Relaxed surfaces of MgCN2 (Cmcm)

Miller indices refer to the conventional cell with roughly a = 3.2 Å, b = 9.6 Å, c = 42.8 Å. A slab's termination, or an adsorbate's site, needn't be the most stable one. Unless it was free, the lattice is the bulk crystal's, which may come from another functional.

A (001) slab (28 C, 28 Mg and 56 N atoms), relaxed in r2SCAN+rVV10:
112
Lattice="5.067 0 0 -2.0458 6.1057 0 0 0 57.2551" pbc="T T F"
Mg 2.932 6.055 7.583
N 0.175 1.771 8.123
N -0.807 4.777 8.205
C 1.279 2.143 8.533
C 0.309 5.16 8.469
N 1.443 5.543 8.754
N 2.344 2.518 8.966
Mg 3.864 1.381 9.875
Mg 2.872 4.287 9.932
N 0.254 0.093 10.956
N -0.748 3.141 11.04
C 1.382 0.464 11.265
C 0.379 3.526 11.32
N 2.508 0.832 11.574
N 1.504 3.911 11.602
Mg 2.925 2.673 12.696
Mg 1.908 5.743 12.674
N 4.354 1.458 13.8
N 3.334 4.519 13.8
C 0.42 1.838 14.077
C -0.6 4.897 14.08
N 1.546 2.217 14.351
N 0.527 5.274 14.355
Mg 2.044 4.086 15.447
Mg 3.066 1.026 15.451
N 3.051 2.723 16.656
N 2.038 5.778 16.659
C 3.072 2.728 17.879
C 2.056 5.783 17.882
N 3.074 2.728 19.102
N 2.056 5.782 19.105
Mg 3.116 1.044 20.323
Mg 2.094 4.097 20.324
N 1.617 2.239 21.445
N 0.594 5.292 21.444
C 0.486 1.86 21.695
C -0.537 4.913 21.695
N 4.415 1.48 21.95
N 3.393 4.532 21.95
Mg 3.017 2.708 23.087
Mg 1.994 5.761 23.087
N 2.641 0.885 24.226
N 1.618 3.938 24.226
C 1.505 0.504 24.471
C 0.482 3.557 24.471
N 0.369 0.124 24.717
N -0.654 3.176 24.717
Mg 4.04 1.354 25.857
Mg 3.017 4.406 25.857
N 2.645 2.584 26.999
N 1.622 5.637 26.999
C 1.508 2.203 27.242
C 0.485 5.256 27.242
N 0.372 1.822 27.486
N -0.651 4.875 27.486
Mg 0 0 28.628
Mg -1.023 3.053 28.628
N 3.672 1.23 29.769
N 2.649 4.283 29.769
C 2.536 0.85 30.013
C 1.513 3.903 30.013
N 1.399 0.469 30.256
N 0.376 3.522 30.256
Mg 0.004 1.699 31.398
Mg -1.019 4.752 31.398
N 3.675 2.929 32.538
N 2.652 5.982 32.538
C 2.539 2.549 32.784
C 1.516 5.602 32.784
N 1.403 2.168 33.03
N 0.38 5.221 33.03
Mg 1.027 0.344 34.168
Mg 0.005 3.397 34.168
N -0.371 1.573 35.305
N -1.394 4.627 35.305
C 3.559 1.192 35.56
C 2.536 4.245 35.56
N 2.427 0.814 35.811
N 1.405 3.866 35.811
Mg 0.928 2.008 36.932
Mg -0.095 5.062 36.932
N -0.058 3.376 38.15
N 0.97 0.325 38.153
C 0.972 0.324 39.376
C -0.058 3.375 39.373
N 0.993 0.33 40.599
N -0.04 3.38 40.596
Mg 0.978 2.027 41.804
Mg -0.046 5.072 41.808
N 2.498 0.836 42.904
N 1.472 3.885 42.901
C 3.624 1.214 43.178
C 2.598 4.261 43.175
N -0.31 1.595 43.455
N -1.336 4.64 43.455
Mg 1.119 0.38 44.559
Mg 0.091 3.416 44.581
N 1.536 2.22 45.682
N 0.495 5.248 45.653
C 1.619 5.633 45.935
C 2.662 2.589 45.99
N 2.746 6.017 46.215
N 3.79 2.96 46.299
Mg -0.873 4.871 47.323
Mg 0.18 1.672 47.38
N 1.7 0.535 48.289
N 0.555 3.616 48.501
C 2.765 0.91 48.722
C 1.689 3.998 48.786
N 3.869 1.282 49.132
N 2.805 4.381 49.05
Mg -0.933 3.103 49.672

A (001) slab (14 C, 14 Mg and 28 N atoms), relaxed in r2SCAN+rVV10 with the first 43 atoms held:
56
Lattice="3.2196 0 0 1.6098 4.8045 0 0 0 56.1206" pbc="T T F"
N 3.22 3.872 11.554
Mg 0 0 12.694
N 1.61 0.932 13.834
C 1.61 2.131 14.078
N 1.61 3.329 14.321
Mg 3.22 4.262 15.461
N 3.22 0.391 16.6
C 3.22 1.589 16.845
N 3.22 2.787 17.091
Mg 1.61 3.723 18.228
N 3.22 4.66 19.363
C 1.61 1.054 19.619
N 1.61 2.247 19.87
Mg 3.22 3.292 20.989
N 1.61 3.794 22.205
C 1.61 3.802 23.428
N 1.61 3.794 24.651
Mg 3.22 3.292 25.867
N 1.61 2.247 26.985
C 1.61 1.054 27.237
N 3.22 4.66 27.493
Mg 1.61 3.723 28.628
N 3.22 2.787 29.765
C 3.22 1.589 30.011
N 3.22 0.391 30.256
Mg 3.22 4.262 31.395
N 1.61 3.329 32.535
C 1.61 2.131 32.778
N 1.61 0.932 33.021
Mg 0 0 34.162
N 3.22 3.872 35.302
C 3.22 2.674 35.545
N 3.22 1.475 35.788
Mg 1.61 0.542 36.929
N 1.61 4.413 38.067
C 1.61 3.215 38.313
N 1.61 2.017 38.558
Mg 3.22 1.081 39.696
N 1.61 0.144 40.83
C 3.22 3.75 41.086
N 3.22 2.557 41.338
Mg 1.61 1.513 42.456
N 3.22 1.011 43.672
Mg 3.22 1.1 7.168
N 1.61 2.028 8.31
C 1.61 3.226 8.562
N 1.61 4.433 8.762
Mg 1.61 0.548 9.937
N 3.22 1.475 11.065
C 3.22 2.674 11.31
C 3.22 0.921 44.901
N 3.22 0.848 46.113
Mg 1.61 1.466 47.406
N 3.22 2.672 48.119
C 3.22 3.811 48.569
N 1.61 0.148 48.98
